Relaxed point defects in ZnGa2Se4 (I-4)

Each is one defect in a periodic cell, named by the atoms that it adds and removes. Nearby atoms may have rearranged, and its site needn't be the most stable one. Unless it was free, the lattice is the bulk crystal's, which may come from another functional.

Zn in place of one Se atom (Ga16Se31Zn9, charge +4), relaxed in r2SCAN:
56
Lattice="-11.1339 0 0 0 -11.1339 0 -5.567 -5.567 10.9341" pbc="T T T"
Zn -5.604 -5.534 0.023
Ga -2.805 -2.753 0.013
Se -6.957 -9.64 1.354
Se -9.826 -1.374 1.362
Se -1.552 -9.746 1.46
Se -4.121 -6.872 1.464
Se -9.65 -6.831 1.475
Se -7.078 -4.194 1.48
Se -1.506 -4.19 1.474
Se -4.09 -1.314 1.482
Ga -11.52 -7.922 2.357
Zn -8.061 -11.394 2.479
Ga -5.504 -2.833 2.682
Ga -11.215 -2.83 2.845
Ga -5.509 -8.258 2.85
Se -12.633 -12.384 4.017
Se -4.133 -9.837 4.018
Se -7.026 -6.796 4.015
Se -9.704 -4.274 4.011
Se -4.112 -4.251 4.025
Se -12.628 -6.849 4.111
Se -6.92 -12.56 4.185
Zn -2.849 -13.921 5.509
Zn -2.832 -8.39 5.511
Ga -11.131 -5.53 5.508
Ga -5.548 -5.508 5.496
Zn -8.42 -2.921 5.549
Ga -5.502 -11.052 5.56
Zn -7.983 -7.97 5.841
Ga -11.493 -11.535 5.878
Se -4.273 -6.988 6.924
Se -12.462 -4.104 6.931
Se -9.76 -12.61 6.991
Se -4.28 -12.555 6.966
Se -12.453 -9.696 6.983
Se -6.874 -9.716 6.994
Se -9.858 -7.004 6.958
Se -6.878 -4.127 6.972
Ga -13.938 -5.549 8.194
Ga -8.385 -5.536 8.247
Ga -13.988 -11.105 8.28
Ga -8.393 -11.079 8.313
Se -15.414 -15.181 9.426
Se -9.862 -15.191 9.455
Se -12.528 -12.575 9.518
Se -6.945 -12.574 9.529
Se -15.413 -9.575 9.475
Se -9.846 -9.603 9.514
Se -12.497 -7.017 9.477
Se -6.941 -7.009 9.503
Zn -5.68 -16.553 10.847
Ga -14.054 -13.851 10.857
Ga -8.46 -13.876 10.901
Zn -5.605 -11.032 10.924
Ga -13.878 -8.378 10.882
Zn -11.067 -5.626 10.876

Zn in place of one Se atom (Ga16Se31Zn9, charge -2), loosely relaxed in r2SCAN:
56
Lattice="-11.1339 0 0 0 -11.1339 0 -5.567 -5.567 10.9341" pbc="T T T"
Zn -0.095 -11.094 0.007
Ga -8.37 -2.747 0.048
Zn -5.619 -11.109 0.051
Se -9.692 -6.814 1.333
Se -1.547 -9.745 1.387
Se -4.132 -6.922 1.406
Se -1.48 -4.234 1.372
Se -7.104 -9.709 1.474
Se -7.047 -4.176 1.48
Se -9.756 -1.328 1.478
Se -4.136 -1.342 1.457
Ga -10.924 -8.529 2.732
Ga -5.594 -8.294 2.764
Ga -11.227 -2.811 2.753
Ga -5.593 -2.747 2.79
Se -12.513 -6.926 3.936
Se -12.684 -12.543 4.001
Zn -9.412 -9.87 4.006
Se -4.181 -9.798 4.035
Se -6.946 -6.771 4.036
Se -9.728 -4.233 4.025
Se -4.128 -4.227 4.022
Se -7.048 -12.406 4.083
Ga -10.933 -11.239 5.217
Zn -8.129 -8.503 5.363
Zn -13.825 -8.352 5.426
Ga -11.131 -5.657 5.421
Zn -8.4 -13.916 5.54
Ga -5.578 -11.106 5.533
Ga -5.521 -5.534 5.483
Zn -13.905 -2.827 5.506
Se -12.386 -9.785 6.78
Se -9.729 -7.061 6.806
Se -4.225 -12.564 6.927
Se -4.203 -7 6.883
Se -12.431 -4.207 6.902
Se -6.888 -4.15 6.932
Se -9.848 -12.665 7.027
Se -6.758 -9.716 7.097
Ga -13.867 -11.065 8.137
Ga -8.38 -11.161 8.17
Ga -13.912 -5.579 8.219
Ga -8.418 -5.593 8.167
Se -9.877 -15.271 9.467
Se -15.35 -15.244 9.492
Se -12.482 -12.571 9.458
Se -6.957 -12.606 9.468
Se -9.817 -9.655 9.46
Se -15.305 -9.58 9.458
Se -12.487 -7.034 9.528
Se -6.964 -7.032 9.483
Zn -5.566 -11.104 10.823
Ga -8.403 -13.947 10.881
Ga -13.956 -13.824 10.911
Zn -11.165 -11.1 10.932
Ga -8.399 -8.349 10.925

Zn in place of one Se atom (Ga16Se31Zn9, charge -4), relaxed in r2SCAN:
56
Lattice="-11.1339 0 0 0 -11.1339 0 -5.567 -5.567 10.9341" pbc="T T T"
Zn -5.503 -11.15 0.036
Ga -8.353 -2.865 0.052
Se -7.019 -9.693 1.385
Se -1.494 -9.746 1.417
Se -9.657 -6.871 1.385
Se -4.15 -6.896 1.377
Se -1.502 -4.188 1.361
Se -9.766 -1.382 1.4
Se -4.081 -1.369 1.42
Se -6.993 -4.171 1.472
Ga -5.608 -8.258 2.748
Ga -10.683 -8.751 2.782
Ga -11.258 -2.763 2.75
Ga -5.528 -2.702 3.21
Se -7.565 -11.955 4.042
Se -4.247 -9.788 4.035
Se -12.34 -7.123 3.978
Se -3.756 -4.601 4.036
Se -9.768 -4.188 4.033
Se -12.67 -12.512 4.074
Zn -9.252 -10.077 4.138
Se -6.933 -6.755 4.072
Ga -10.983 -11.106 5.371
Ga -5.804 -11.064 5.449
Zn -13.87 -8.361 5.44
Zn -8.294 -8.393 5.415
Ga -11.148 -5.642 5.431
Ga -5.391 -5.538 5.443
Zn -8.456 -13.748 5.476
Zn -2.804 -2.906 5.455
Se -4.352 -12.573 6.779
Se -6.863 -4.064 6.778
Se -12.519 -9.777 6.891
Se -9.733 -6.958 6.885
Se -12.416 -4.206 6.944
Se -4.214 -7.045 6.952
Se -9.89 -12.647 7.107
Se -6.811 -9.658 7.123
Ga -14.033 -11.133 8.11
Ga -8.338 -5.468 8.122
Ga -8.38 -11.145 8.192
Ga -13.898 -5.607 8.232
Se -12.549 -12.574 9.399
Se -6.915 -6.975 9.392
Se -15.346 -15.246 9.479
Se -9.822 -15.22 9.459
Se -6.949 -12.596 9.502
Se -15.391 -9.644 9.473
Se -9.805 -9.65 9.459
Se -12.501 -7.041 9.561
Zn -5.665 -16.661 10.926
Ga -8.377 -13.946 10.93
Ga -13.946 -13.832 10.897
Zn -11.227 -11.077 10.909
Zn -5.573 -11.139 10.918
Ga -8.387 -8.265 10.873

Zn in place of one Se atom (Ga16Se31Zn9, charge +1, atomic moments summing to 0.6 μB), relaxed in r2SCAN:
56
Lattice="-11.1339 0 0 0 -11.1339 0 -5.567 -5.567 10.9341" pbc="T T T"
Zn -5.617 -11.13 0.047
Ga -2.81 -8.329 0.048
Zn -5.609 -5.553 0.028
Ga -2.827 -2.785 0.019
Se -1.487 -9.783 1.437
Se -9.641 -6.853 1.359
Se -1.487 -4.24 1.416
Se -9.775 -1.332 1.449
Se -7.173 -9.752 1.517
Se -4.163 -6.916 1.49
Se -7.075 -4.178 1.483
Se -4.133 -1.325 1.471
Ga -10.89 -8.515 2.659
Ga -5.622 -2.728 2.743
Ga -5.607 -8.346 2.786
Ga -11.222 -2.829 2.771
Zn -9.336 -10.547 3.237
Se -12.397 -7.033 3.943
Se -12.596 -12.449 4.004
Se -4.165 -9.818 4.024
Se -7.047 -6.827 4.023
Se -9.701 -4.243 4.015
Se -4.181 -4.181 4.037
Se -7.092 -12.392 4.08
Ga -10.909 -11.171 5.273
Zn -13.842 -8.356 5.422
Ga -11.135 -5.603 5.412
Zn -13.91 -13.894 5.492
Zn -8.401 -13.943 5.543
Ga -5.554 -11.123 5.491
Ga -5.563 -5.523 5.488
Zn -8.029 -8.061 5.807
Se -12.327 -9.733 6.768
Se -4.232 -12.532 6.937
Se -9.847 -7.002 6.949
Se -4.22 -7.005 6.852
Se -12.446 -4.18 6.874
Se -9.858 -12.603 6.959
Se -6.884 -9.768 6.99
Se -6.911 -4.146 6.956
Ga -13.816 -11.085 8.134
Ga -13.935 -5.564 8.183
Ga -8.429 -11.169 8.263
Ga -8.414 -5.535 8.27
Se -15.294 -9.61 9.445
Se -15.371 -15.219 9.453
Se -9.854 -15.194 9.541
Se -12.446 -12.601 9.458
Se -6.951 -12.61 9.502
Se -9.844 -9.646 9.503
Se -12.486 -7.008 9.496
Se -6.964 -7.043 9.484
Zn -5.652 -16.65 10.876
Ga -13.951 -13.853 10.867
Zn -5.566 -11.094 10.863
Ga -13.888 -8.327 10.929

Zn in place of one Se atom (Ga16Se31Zn9, charge +3, atomic moments summing to 0.5 μB), relaxed in r2SCAN:
56
Lattice="-11.1339 0 0 0 -11.1339 0 -5.567 -5.567 10.9341" pbc="T T T"
Zn -5.606 -5.538 0.022
Ga -2.816 -2.78 0.03
Se -7.002 -9.673 1.396
Se -9.824 -1.397 1.37
Se -1.555 -9.766 1.468
Se -9.664 -6.852 1.48
Se -4.139 -6.896 1.471
Se -7.078 -4.201 1.491
Se -1.497 -4.211 1.47
Se -4.108 -1.324 1.487
Ga -11.494 -7.982 2.413
Zn -8.213 -11.318 2.631
Ga -5.524 -2.828 2.703
Ga -5.532 -8.279 2.857
Ga -11.247 -2.826 2.864
Se -12.609 -12.399 4.035
Se -4.132 -9.822 4.04
Se -7.048 -6.817 4.025
Se -9.702 -4.251 4.038
Se -12.634 -6.841 4.103
Se -4.131 -4.239 4.052
Se -6.941 -12.557 4.209
Ga -11.063 -11.079 5.408
Zn -13.921 -13.886 5.5
Ga -11.129 -5.534 5.505
Ga -5.576 -5.51 5.504
Zn -8.488 -13.99 5.63
Ga -5.497 -11.062 5.569
Zn -13.947 -8.375 5.552
Zn -8.048 -8.059 5.791
Se -12.422 -9.694 6.913
Se -4.295 -6.983 6.933
Se -12.458 -4.12 6.939
Se -4.255 -12.56 6.963
Se -9.881 -12.537 6.965
Se -6.886 -9.736 7
Se -9.863 -7.02 6.953
Se -6.915 -4.136 6.976
Ga -13.9 -11.106 8.2
Ga -13.945 -5.554 8.193
Ga -8.416 -11.144 8.278
Ga -8.394 -5.563 8.254
Se -15.412 -15.189 9.444
Se -9.866 -15.212 9.474
Se -12.505 -12.593 9.518
Se -6.945 -12.594 9.53
Se -15.363 -9.62 9.47
Se -9.832 -9.63 9.515
Se -12.505 -7.02 9.483
Se -6.952 -7.027 9.523
Zn -5.676 -16.574 10.861
Ga -8.454 -13.887 10.908
Ga -14.039 -13.849 10.863
Zn -5.598 -11.048 10.912
Ga -13.877 -8.387 10.889
Zn -11.098 -5.635 10.899

Ga in place of one Se atom (Ga17Se31Zn8, charge +1), relaxed in r2SCAN:
56
Lattice="-11.1339 0 0 0 -11.1339 0 -5.567 -5.567 10.9341" pbc="T T T"
Ga -2.843 -8.291 0.009
Zn -5.608 -5.538 0.023
Ga -2.822 -2.782 0.011
Ga -8.309 -2.723 0.042
Zn -5.594 -11.115 0.071
Se -9.616 -6.798 1.312
Se -1.536 -9.729 1.403
Se -1.485 -4.236 1.41
Se -7.13 -9.741 1.495
Se -4.155 -6.887 1.484
Se -7.065 -4.167 1.498
Se -9.825 -1.256 1.529
Se -4.109 -1.333 1.478
Ga -10.92 -8.408 2.519
Ga -5.589 -8.345 2.766
Ga -11.252 -2.829 2.801
Ga -5.582 -2.745 2.766
Ga -9.798 -10.434 3.405
Se -12.393 -7.007 3.935
Se -4.146 -9.811 4.023
Se -7.04 -6.834 4.015
Se -9.7 -4.224 4.024
Se -4.154 -4.221 4.044
Se -12.65 -12.491 4.061
Se -7.038 -12.419 4.076
Ga -10.953 -11.359 5.429
Zn -13.797 -8.374 5.411
Ga -11.127 -5.596 5.414
Zn -8.346 -13.937 5.534
Zn -2.832 -13.931 5.547
Ga -5.536 -11.132 5.481
Ga -5.546 -5.555 5.484
Zn -8.008 -8.026 5.827
Se -12.306 -9.765 6.795
Se -4.192 -7.031 6.846
Se -12.454 -4.193 6.89
Se -4.247 -12.515 6.979
Se -6.899 -9.78 6.965
Se -9.846 -6.994 6.957
Se -6.875 -4.163 6.952
Se -9.825 -12.721 7.053
Ga -13.831 -11.058 8.169
Ga -13.938 -5.58 8.198
Ga -8.425 -11.175 8.26
Ga -8.398 -5.528 8.266
Se -15.364 -15.224 9.468
Se -9.855 -15.201 9.53
Se -12.446 -12.579 9.455
Se -6.934 -12.591 9.503
Se -9.836 -9.643 9.492
Se -15.294 -9.543 9.466
Se -12.481 -7.001 9.527
Se -6.956 -7.044 9.477
Zn -5.559 -11.054 10.843
Zn -5.691 -16.628 10.88
Ga -13.92 -13.86 10.868

Ga in place of one Se atom (Ga17Se31Zn8, charge +3), relaxed in r2SCAN:
56
Lattice="-11.1339 0 0 0 -11.1339 0 -5.567 -5.567 10.9341" pbc="T T T"
Zn -5.592 -5.539 0.024
Ga -8.304 -2.761 0.001
Ga -2.793 -2.769 0.009
Se -7.04 -9.754 1.442
Se -1.525 -9.77 1.438
Se -4.117 -6.909 1.445
Se -9.726 -1.319 1.449
Se -9.628 -6.856 1.451
Se -7.063 -4.195 1.479
Se -1.476 -4.202 1.454
Se -4.085 -1.323 1.469
Ga -11.463 -7.979 2.365
Ga -5.555 -2.776 2.689
Ga -5.538 -8.324 2.776
Ga -11.165 -2.806 2.775
Ga -8.826 -10.634 3.312
Se -12.616 -12.411 3.995
Se -4.134 -9.845 4.014
Se -7.01 -6.828 3.978
Se -9.691 -4.257 4.006
Se -4.155 -4.224 4.014
Se -6.988 -12.464 4.1
Se -12.605 -6.87 4.081
Zn -2.833 -13.929 5.492
Ga -5.522 -11.108 5.52
Zn -2.826 -8.398 5.49
Ga -11.117 -5.534 5.476
Ga -5.553 -5.54 5.478
Zn -8.35 -2.871 5.497
Zn -8.07 -8.093 5.693
Ga -11.385 -11.47 5.759
Se -12.423 -9.704 6.938
Se -9.846 -7.026 6.91
Se -4.259 -6.998 6.91
Se -6.885 -4.158 6.949
Se -12.449 -4.118 6.909
Se -9.758 -12.626 6.971
Se -4.243 -12.545 6.958
Se -6.875 -9.722 6.953
Ga -13.928 -5.554 8.187
Ga -8.375 -5.577 8.233
Ga -13.94 -11.106 8.277
Ga -8.371 -11.099 8.281
Se -15.383 -15.208 9.457
Se -9.857 -15.232 9.464
Se -12.489 -12.595 9.514
Se -6.929 -12.595 9.506
Se -15.368 -9.573 9.493
Se -9.821 -9.63 9.505
Se -12.489 -7.023 9.472
Se -6.922 -7.038 9.498
Zn -5.613 -16.643 10.886
Ga -13.968 -13.905 10.888
Ga -8.438 -13.901 10.883
Zn -5.58 -11.056 10.901
Zn -11.119 -5.622 10.921

Ga in place of one Se atom (Ga17Se31Zn8, charge +5), loosely relaxed in r2SCAN:
56
Lattice="-11.1339 0 0 0 -11.1339 0 -5.567 -5.567 10.9341" pbc="T T T"
Zn -5.604 -5.542 0.014
Zn -0.033 -5.471 -0.001
Ga -2.793 -2.754 0.007
Se -6.961 -9.656 1.353
Se -9.799 -1.377 1.353
Se -1.561 -9.743 1.479
Se -4.138 -6.891 1.456
Se -9.653 -6.833 1.494
Se -7.082 -4.21 1.481
Se -1.487 -4.172 1.476
Se -4.081 -1.312 1.48
Ga -8.024 -11.428 2.448
Ga -11.533 -7.914 2.376
Ga -5.463 -2.878 2.635
Ga -5.48 -8.242 2.905
Ga -11.227 -2.848 2.898
Se -12.63 -12.37 4.017
Se -4.105 -9.839 4.028
Se -7.036 -6.792 4.008
Se -9.697 -4.295 4.014
Se -4.106 -4.257 4.032
Se -12.653 -6.826 4.113
Se -6.92 -12.564 4.171
Zn -2.845 -13.911 5.508
Zn -2.819 -8.372 5.534
Ga -11.142 -5.538 5.516
Ga -5.556 -5.509 5.497
Ga -5.479 -11.002 5.59
Zn -8.484 -2.939 5.583
Zn -8.003 -7.965 5.828
Ga -11.495 -11.514 5.882
Se -4.286 -6.985 6.929
Se -12.46 -4.094 6.931
Se -9.773 -12.593 7.005
Se -4.29 -12.554 6.964
Se -12.453 -9.691 7.003
Se -6.885 -9.699 6.997
Se -9.861 -7.007 6.964
Se -6.889 -4.119 6.963
Ga -13.943 -5.542 8.175
Ga -8.384 -5.541 8.246
Ga -13.986 -11.111 8.283
Ga -8.385 -11.077 8.325
Se -15.431 -15.177 9.402
Se -9.866 -15.187 9.45
Se -12.492 -7.019 9.448
Se -12.532 -12.596 9.526
Se -6.938 -12.575 9.531
Se -15.423 -9.578 9.469
Se -9.844 -9.601 9.52
Se -6.924 -7.004 9.513
Zn -5.715 -16.495 10.83
Ga -14.116 -13.826 10.833
Ga -13.83 -8.425 10.828
Zn -11.03 -5.669 10.829
Ga -8.453 -13.882 10.897

Ga in place of one Se atom (Ga17Se31Zn8, charge -3), loosely relaxed in r2SCAN:
56
Lattice="-11.1339 0 0 0 -11.1339 0 -5.567 -5.567 10.9341" pbc="T T T"
Zn -0.068 -11.084 0.042
Ga -8.387 -8.263 0.002
Se -6.983 -9.706 1.382
Se -1.504 -9.747 1.438
Se -9.689 -6.891 1.423
Se -4.113 -6.907 1.397
Se -7.035 -4.195 1.446
Se -1.465 -4.189 1.406
Se -9.702 -1.367 1.434
Se -4.105 -1.362 1.434
Ga -5.576 -8.278 2.753
Ga -5.544 -2.796 2.848
Ga -11.212 -2.744 2.78
Ga -10.841 -8.644 2.948
Ga -9.187 -10.218 3.775
Se -7.126 -12.341 3.957
Se -4.181 -9.782 4.043
Se -12.528 -6.927 3.988
Se -3.996 -4.359 4.021
Se -9.745 -4.21 4.044
Se -12.622 -12.463 4.063
Se -6.97 -6.819 4.052
Ga -10.915 -10.963 5.293
Zn -8.436 -8.525 5.293
Zn -8.418 -13.832 5.499
Ga -5.65 -11.101 5.47
Zn -13.869 -8.325 5.483
Ga -11.165 -5.613 5.453
Ga -5.508 -5.556 5.456
Zn -13.888 -2.815 5.466
Se -4.288 -12.577 6.854
Se -12.492 -9.733 6.909
Se -9.758 -6.995 6.851
Se -4.247 -6.996 6.94
Se -12.441 -4.165 6.943
Se -6.876 -4.108 6.857
Se -9.864 -12.598 7.002
Se -6.859 -9.695 6.994
Ga -13.971 -11.106 8.145
Ga -8.368 -5.541 8.146
Ga -8.364 -11.167 8.177
Ga -13.92 -5.572 8.228
Se -9.819 -15.229 9.44
Se -12.523 -12.566 9.448
Se -15.429 -9.672 9.436
Se -15.351 -15.229 9.505
Se -6.944 -12.606 9.496
Se -9.785 -9.658 9.466
Se -12.512 -7.045 9.519
Se -6.929 -6.997 9.461
Ga -8.364 -13.961 10.922
Zn -5.567 -11.159 10.926
Zn -11.171 -11.102 10.92
Ga -13.981 -8.399 10.928
Ga -8.362 -8.325 10.908
Zn -11.107 -5.581 10.922

Ga in place of one Se atom (Ga17Se31Zn8, charge +2, atomic moments summing to 0.6 μB), relaxed in r2SCAN:
56
Lattice="-11.1339 0 0 0 -11.1339 0 -5.567 -5.567 10.9341" pbc="T T T"
Ga -2.827 -8.304 0.045
Zn -5.605 -5.548 0.037
Ga -2.827 -2.775 0.02
Zn -5.605 -11.135 0.054
Se -1.506 -9.786 1.434
Se -9.618 -6.835 1.363
Se -1.501 -4.238 1.429
Se -9.804 -1.315 1.445
Se -7.175 -9.755 1.525
Se -4.165 -6.909 1.504
Se -7.07 -4.173 1.497
Se -4.119 -1.315 1.482
Ga -10.977 -8.419 2.555
Ga -5.609 -2.723 2.744
Ga -5.609 -8.338 2.803
Ga -11.228 -2.842 2.779
Ga -9.387 -10.574 3.246
Se -12.618 -12.44 3.997
Se -4.166 -9.821 4.026
Se -12.394 -7.031 3.97
Se -7.046 -6.814 4.029
Se -9.698 -4.239 4.012
Se -4.176 -4.18 4.037
Se -7.087 -12.388 4.088
Ga -11.051 -11.313 5.445
Zn -13.858 -8.367 5.425
Ga -11.117 -5.588 5.431
Zn -2.806 -13.902 5.511
Ga -5.552 -11.111 5.506
Ga -5.552 -5.521 5.494
Zn -8.366 -2.832 5.528
Zn -8.008 -8.017 5.839
Se -12.331 -9.727 6.808
Se -4.214 -7.007 6.859
Se -12.446 -4.165 6.876
Se -9.813 -12.644 6.994
Se -4.24 -12.526 6.955
Se -6.884 -9.754 6.995
Se -9.85 -6.994 6.967
Se -6.892 -4.143 6.968
Ga -13.842 -11.087 8.177
Ga -13.931 -5.56 8.182
Ga -8.41 -11.146 8.289
Ga -8.411 -5.523 8.276
Se -15.371 -15.211 9.447
Se -12.447 -12.596 9.47
Se -6.939 -12.601 9.518
Se -15.304 -9.585 9.467
Se -9.844 -9.64 9.51
Se -12.478 -6.999 9.498
Se -6.965 -7.044 9.477
Se -9.857 -15.184 9.55
Zn -5.674 -16.629 10.844
Ga -13.948 -13.864 10.864
Zn -5.574 -11.072 10.878
Ga -13.855 -8.326 10.932

Ga in place of one Se atom (Ga17Se31Zn8, charge +4, atomic moments summing to 0.6 μB), relaxed in r2SCAN:
56
Lattice="-11.1339 0 0 0 -11.1339 0 -5.567 -5.567 10.9341" pbc="T T T"
Zn -5.594 -5.54 0.018
Ga -2.789 -2.768 0.005
Se -6.989 -9.709 1.381
Se -9.769 -1.363 1.381
Se -1.537 -9.759 1.457
Se -4.125 -6.894 1.456
Se -9.638 -6.848 1.47
Se -7.073 -4.205 1.478
Se -1.493 -4.198 1.47
Se -4.077 -1.316 1.466
Ga -11.493 -7.951 2.372
Ga -5.516 -2.816 2.645
Ga -5.521 -8.282 2.829
Ga -11.199 -2.827 2.823
Ga -8.477 -11.001 2.906
Se -12.62 -12.391 4.005
Se -4.134 -9.845 4.011
Se -7.028 -6.81 3.999
Se -9.695 -4.27 4.004
Se -4.139 -4.225 4.02
Se -6.943 -12.527 4.135
Se -12.622 -6.855 4.099
Zn -2.839 -13.917 5.499
Zn -2.832 -8.396 5.501
Ga -11.124 -5.534 5.493
Ga -5.553 -5.52 5.484
Zn -8.403 -2.906 5.532
Ga -5.502 -11.068 5.552
Ga -11.465 -11.518 5.849
Zn -8.008 -8.002 5.803
Se -9.856 -7.01 6.947
Se -4.269 -6.991 6.912
Se -12.455 -4.108 6.915
Se -9.755 -12.615 6.985
Se -4.268 -12.556 6.965
Se -12.448 -9.698 6.972
Se -6.871 -9.72 6.981
Se -6.881 -4.138 6.96
Ga -8.381 -5.55 8.242
Ga -13.937 -5.546 8.18
Ga -13.971 -11.11 8.282
Ga -8.377 -11.09 8.308
Se -15.403 -15.189 9.429
Se -9.86 -15.203 9.462
Se -12.51 -12.589 9.518
Se -6.93 -12.587 9.524
Se -15.393 -9.573 9.486
Se -9.834 -9.614 9.508
Se -12.484 -7.021 9.452
Se -6.927 -7.016 9.503
Zn -5.657 -16.572 10.856
Ga -14.03 -13.868 10.862
Ga -8.445 -13.888 10.897
Zn -5.591 -11.043 10.92
Ga -13.838 -8.372 10.882
Zn -11.075 -5.65 10.874

Ga in place of one Se atom (Ga17Se31Zn8, charge -2, atomic moments summing to 0.5 μB), loosely relaxed in r2SCAN:
56
Lattice="-11.1339 0 0 0 -11.1339 0 -5.567 -5.567 10.9341" pbc="T T T"
Zn -5.575 -11.118 0.019
Zn -0.054 -11.107 0.006
Ga -8.382 -2.786 0.017
Se -1.509 -9.761 1.399
Se -7.047 -9.718 1.428
Se -9.694 -6.875 1.374
Se -4.117 -6.916 1.401
Se -1.48 -4.216 1.399
Se -4.121 -1.35 1.442
Se -7.048 -4.191 1.458
Se -9.716 -1.349 1.458
Ga -5.575 -8.304 2.745
Ga -10.931 -8.556 2.786
Ga -11.202 -2.786 2.754
Ga -5.587 -2.76 2.801
Se -12.635 -12.505 4.032
Se -7.099 -12.356 4.014
Ga -9.367 -9.957 3.996
Se -4.177 -9.804 4.032
Se -12.53 -6.921 3.952
Se -6.95 -6.802 4.031
Se -4.086 -4.265 4.021
Se -9.724 -4.229 4.025
Ga -10.978 -11.149 5.311
Zn -13.848 -8.35 5.438
Zn -8.213 -8.443 5.394
Ga -11.139 -5.64 5.423
Zn -8.399 -13.874 5.505
Ga -5.613 -11.112 5.496
Ga -5.512 -5.543 5.47
Zn -13.9 -2.819 5.494
Se -9.749 -7.035 6.839
Se -4.264 -12.574 6.897
Se -12.447 -9.763 6.855
Se -4.216 -7.002 6.898
Se -12.432 -4.2 6.91
Se -6.88 -4.128 6.892
Se -9.855 -12.64 7.012
Se -6.799 -9.706 7.047
Ga -8.378 -11.158 8.177
Ga -13.931 -11.091 8.156
Ga -13.912 -5.583 8.22
Ga -8.387 -5.564 8.158
Se -15.351 -15.237 9.481
Se -9.834 -15.243 9.455
Se -12.503 -12.572 9.455
Se -6.945 -12.608 9.474
Se -9.807 -9.653 9.46
Se -15.372 -9.627 9.464
Se -12.488 -7.041 9.521
Se -6.947 -7.016 9.47
Ga -8.375 -13.944 10.899
Ga -13.948 -13.846 10.912
Zn -11.165 -11.102 10.924
Zn -5.577 -11.132 10.884
Ga -8.38 -8.34 10.917

Ga in place of one Zn atom (Ga17Se32Zn7, charge +1), relaxed in r2SCAN:
56
Lattice="-11.1339 0 0 0 -11.1339 0 -5.567 -5.567 10.9341" pbc="T T T"
Zn -5.562 -11.131 0.001
Ga -8.334 -8.336 0.03
Ga -2.799 -2.804 0.031
Ga -11.134 -0.001 0.003
Se -7.027 -9.784 1.447
Se -1.445 -9.791 1.431
Se -4.091 -6.937 1.442
Se -7.038 -4.202 1.442
Se -4.1 -1.354 1.447
Se -9.683 -1.347 1.43
Se -9.667 -6.915 1.45
Se -1.46 -4.222 1.45
Ga -5.568 -2.781 2.748
Ga -5.566 -8.351 2.75
Ga -11.095 -8.343 2.773
Ga -11.173 -2.788 2.772
Se -12.587 -12.423 4.019
Se -7.01 -12.435 4.011
Se -9.684 -9.834 4.031
Se -4.124 -9.825 4.017
Se -12.568 -6.883 4.012
Se -7.013 -6.867 4.001
Se -4.127 -4.261 4.008
Se -9.699 -4.24 4.02
Ga -5.567 -5.569 5.446
Zn -8.344 -13.901 5.472
Ga -11.134 -11.135 5.477
Ga -5.567 -11.132 5.463
Zn -13.911 -8.362 5.47
Zn -8.334 -8.343 5.466
Ga -11.132 -5.565 5.466
Zn -2.796 -2.783 5.459
Se -9.815 -12.563 6.92
Se -4.25 -12.565 6.911
Se -12.446 -9.707 6.922
Se -6.88 -9.705 6.915
Se -9.801 -6.991 6.915
Se -4.261 -7.008 6.9
Se -12.467 -4.143 6.912
Se -6.866 -4.131 6.902
Ga -13.918 -11.138 8.202
Ga -8.351 -11.129 8.203
Ga -13.913 -5.607 8.176
Ga -8.358 -5.524 8.177
Se -15.373 -15.248 9.497
Se -9.803 -15.219 9.471
Se -12.487 -12.615 9.489
Se -6.908 -12.602 9.482
Se -15.365 -9.658 9.47
Se -9.784 -9.644 9.48
Se -12.473 -7.037 9.483
Se -6.903 -7.016 9.5
Ga -8.366 -13.902 10.894
Zn -16.696 -11.132 10.93
Zn -11.13 -11.132 10.933
Ga -13.902 -8.373 10.893

Ga in place of one Zn atom (Ga17Se32Zn7, charge -1), relaxed in r2SCAN:
56
Lattice="-11.1339 0 0 0 -11.1339 0 -5.567 -5.567 10.9341" pbc="T T T"
Zn -11.102 -5.583 0.016
Zn -5.653 -5.542 0.012
Ga -8.391 -2.72 0.014
Zn -5.534 -0.022 0.024
Ga -2.776 -8.329 0.123
Se -9.805 -1.268 1.298
Se -9.636 -6.973 1.431
Se -1.452 -4.235 1.442
Se -4.056 -1.411 1.43
Se -6.995 -9.791 1.46
Se -4.174 -6.86 1.451
Se -7.07 -4.172 1.458
Se -1.68 -9.637 1.82
Ga -5.555 -2.799 2.743
Ga -11.107 -2.74 2.674
Ga -11.123 -8.304 2.809
Ga -5.553 -8.341 2.758
Se -9.648 -4.213 3.945
Se -12.55 -12.455 4.024
Se -7.005 -12.47 3.985
Se -9.674 -9.812 4.042
Se -4.123 -9.814 4.032
Se -12.546 -6.801 4.037
Se -4.122 -4.254 4.048
Se -6.99 -6.893 4.067
Ga -5.597 -11.117 5.446
Zn -13.871 -8.332 5.441
Ga -11.097 -5.473 5.415
Zn -13.905 -13.906 5.497
Ga -11.105 -11.15 5.465
Zn -8.356 -8.355 5.527
Ga -5.538 -5.581 5.499
Zn -8.308 -2.808 5.453
Se -9.78 -12.594 6.898
Se -4.259 -12.553 6.9
Se -12.442 -9.727 6.895
Se -9.871 -6.964 6.867
Se -4.169 -6.982 6.926
Se -6.893 -4.194 6.942
Se -12.377 -4.087 6.903
Se -6.892 -9.734 6.95
Ga -8.353 -11.172 8.244
Ga -13.919 -11.148 8.198
Ga -8.354 -5.674 8.222
Ga -13.797 -5.542 8.187
Se -7.014 -7.387 9.256
Se -15.164 -15.145 9.369
Se -12.446 -12.584 9.474
Se -6.911 -12.639 9.543
Se -15.338 -9.673 9.492
Se -9.857 -9.736 9.472
Se -12.443 -7.057 9.502
Se -9.699 -15.274 9.554
Ga -5.994 -16.447 10.66
Ga -13.836 -13.933 10.908
Ga -8.386 -8.455 10.882
